Relaxed structures: Fm-3m AgBr(100) on Cmcm BaZnOS(010)

3 cells of AgBr(100) on 2 of BaZnOS(010), with [011] along [100]; the film is strained by +0.1% and −3.1% in the plane and +1.7% along its normal. The learned potential PET-MAD placed the film on the substrate, for up to three pairs of terminations. DFT then relaxed up to 6 Å on each side of the interface, with the rest of the substrate held and the rest of the film rigid, and the same atoms of each slab alone.

The interface (24 Ag, 12 Ba, 24 Br, 12 O, 12 S and 12 Zn atoms), relaxed in r2SCAN+rVV10:
96
Lattice="3.932 0 0 0 12.1887 0 0 0 56" pbc="T T F"
S 1.965 1.525 7.536
S 1.965 7.619 7.536
Zn 3.93 1.521 8.704
Ba 1.967 4.568 8.704
Zn 3.93 7.616 8.704
Ba 1.967 10.662 8.704
O 3.928 3.073 9.998
O 3.929 6.058 9.988
O 3.928 9.168 9.998
O 3.929 12.152 9.988
Ba 1.97 1.526 11.342
Zn 0 4.57 11.286
Ba 1.97 7.62 11.342
Zn 0 10.664 11.286
S 1.966 4.571 12.482
S 1.966 10.665 12.482
S 0 1.524 13.934
S 0 7.618 13.934
Ba 0 4.571 15.046
Ba 0 10.665 15.046
Zn 1.966 1.524 15.153
Zn 1.966 7.618 15.153
O 1.966 0 16.417
O 1.966 3.047 16.417
O 1.966 6.094 16.417
O 1.966 9.142 16.417
Zn 1.966 4.571 17.681
Zn 1.966 10.665 17.681
Ba 0 1.524 17.789
Ba 0 7.618 17.789
S 0 4.571 18.9
S 0 10.665 18.9
S 1.966 1.537 20.341
S 1.966 7.611 20.35
Ba 1.966 4.575 21.49
Ba 1.966 10.667 21.456
Zn 3.931 1.539 21.554
Zn 3.932 7.61 21.567
O 0 0.02 22.806
O 3.931 3.032 22.849
O 0 9.125 22.826
O 3.931 6.111 22.855
Zn 3.931 4.567 24.124
Zn 0 10.677 24.066
Ba 1.965 1.513 24.185
Ba 1.965 7.628 24.205
S 1.966 10.664 25.193
S 1.965 4.603 25.309
Br 3.928 1.097 27.037
Br 3.93 8.21 26.984
Ag 1.966 3.037 27.402
Ag 1.96 11.055 27.603
Ag 1.966 6.565 28.015
Br 0.003 4.672 28.487
Ag 3.922 8.351 29.843
Br 1.906 10.528 30.149
Ag 3.907 0.284 30.784
Br 1.96 2.226 30.76
Br 1.971 6.76 30.929
Ag 3.909 4.345 31.079
Br 0.006 0.6 33.704
Ag 1.972 2.631 33.704
Br 0.006 4.662 33.704
Ag 1.972 6.694 33.704
Br 0.006 8.725 33.704
Ag 1.972 10.757 33.704
Ag 0.006 0.6 36.623
Br 1.972 2.631 36.623
Ag 0.006 4.662 36.623
Br 1.972 6.694 36.623
Ag 0.006 8.725 36.623
Br 1.972 10.757 36.623
Br 0.006 0.6 39.542
Ag 1.972 2.631 39.542
Br 0.006 4.662 39.542
Ag 1.972 6.694 39.542
Br 0.006 8.725 39.542
Ag 1.972 10.757 39.542
Ag 0.006 0.6 42.461
Br 1.972 2.631 42.461
Ag 0.006 4.662 42.461
Br 1.972 6.694 42.461
Ag 0.006 8.725 42.461
Br 1.972 10.757 42.461
Br 0.007 0.602 45.317
Br 0.007 4.665 45.317
Br 0.007 8.728 45.317
Ag 1.971 2.63 45.593
Ag 1.971 6.693 45.593
Ag 1.971 10.755 45.593
Ag 0.005 0.624 48.111
Ag 0.005 4.687 48.111
Ag 0.005 8.75 48.111
Br 1.97 2.656 48.471
Br 1.97 6.719 48.471
Br 1.97 10.782 48.471

The strained slab of Fm-3m AgBr(100) alone (24 Ag and 24 Br atoms), relaxed in r2SCAN+rVV10:
48
Lattice="3.932 0 0 0 12.1887 0 0 0 34.56" pbc="T T F"
Br 3.908 1.425 6.911
Br 3.923 5.488 6.926
Br 0.014 9.552 6.911
Ag 1.954 3.56 7.432
Ag 1.969 7.623 7.429
Ag 1.951 11.686 7.427
Ag 0.008 0.653 9.699
Ag 0.007 4.72 9.726
Ag 0.008 8.781 9.702
Br 1.969 2.707 10.075
Br 1.974 6.776 10.079
Br 1.977 10.836 10.075
Br 0.001 0.722 12.929
Ag 1.967 2.754 12.929
Br 0.001 4.785 12.929
Ag 1.967 6.817 12.929
Br 0.001 8.848 12.929
Ag 1.967 10.88 12.929
Ag 0.001 0.722 15.848
Br 1.967 2.754 15.848
Ag 0.001 4.785 15.848
Br 1.967 6.817 15.848
Ag 0.001 8.848 15.848
Br 1.967 10.88 15.848
Br 0.001 0.722 18.768
Ag 1.967 2.754 18.768
Br 0.001 4.785 18.768
Ag 1.967 6.817 18.768
Br 0.001 8.848 18.768
Ag 1.967 10.88 18.768
Ag 0.001 0.722 21.687
Br 1.967 2.754 21.687
Ag 0.001 4.785 21.687
Br 1.967 6.817 21.687
Ag 0.001 8.848 21.687
Br 1.967 10.88 21.687
Br 0.002 0.725 24.543
Br 0.002 4.787 24.543
Br 0.002 8.85 24.543
Ag 1.966 2.752 24.819
Ag 1.966 6.815 24.819
Ag 1.966 10.878 24.819
Ag 0 0.747 27.337
Ag 0 4.81 27.337
Ag 0 8.873 27.337
Br 1.965 2.779 27.697
Br 1.965 6.842 27.697
Br 1.965 10.905 27.697
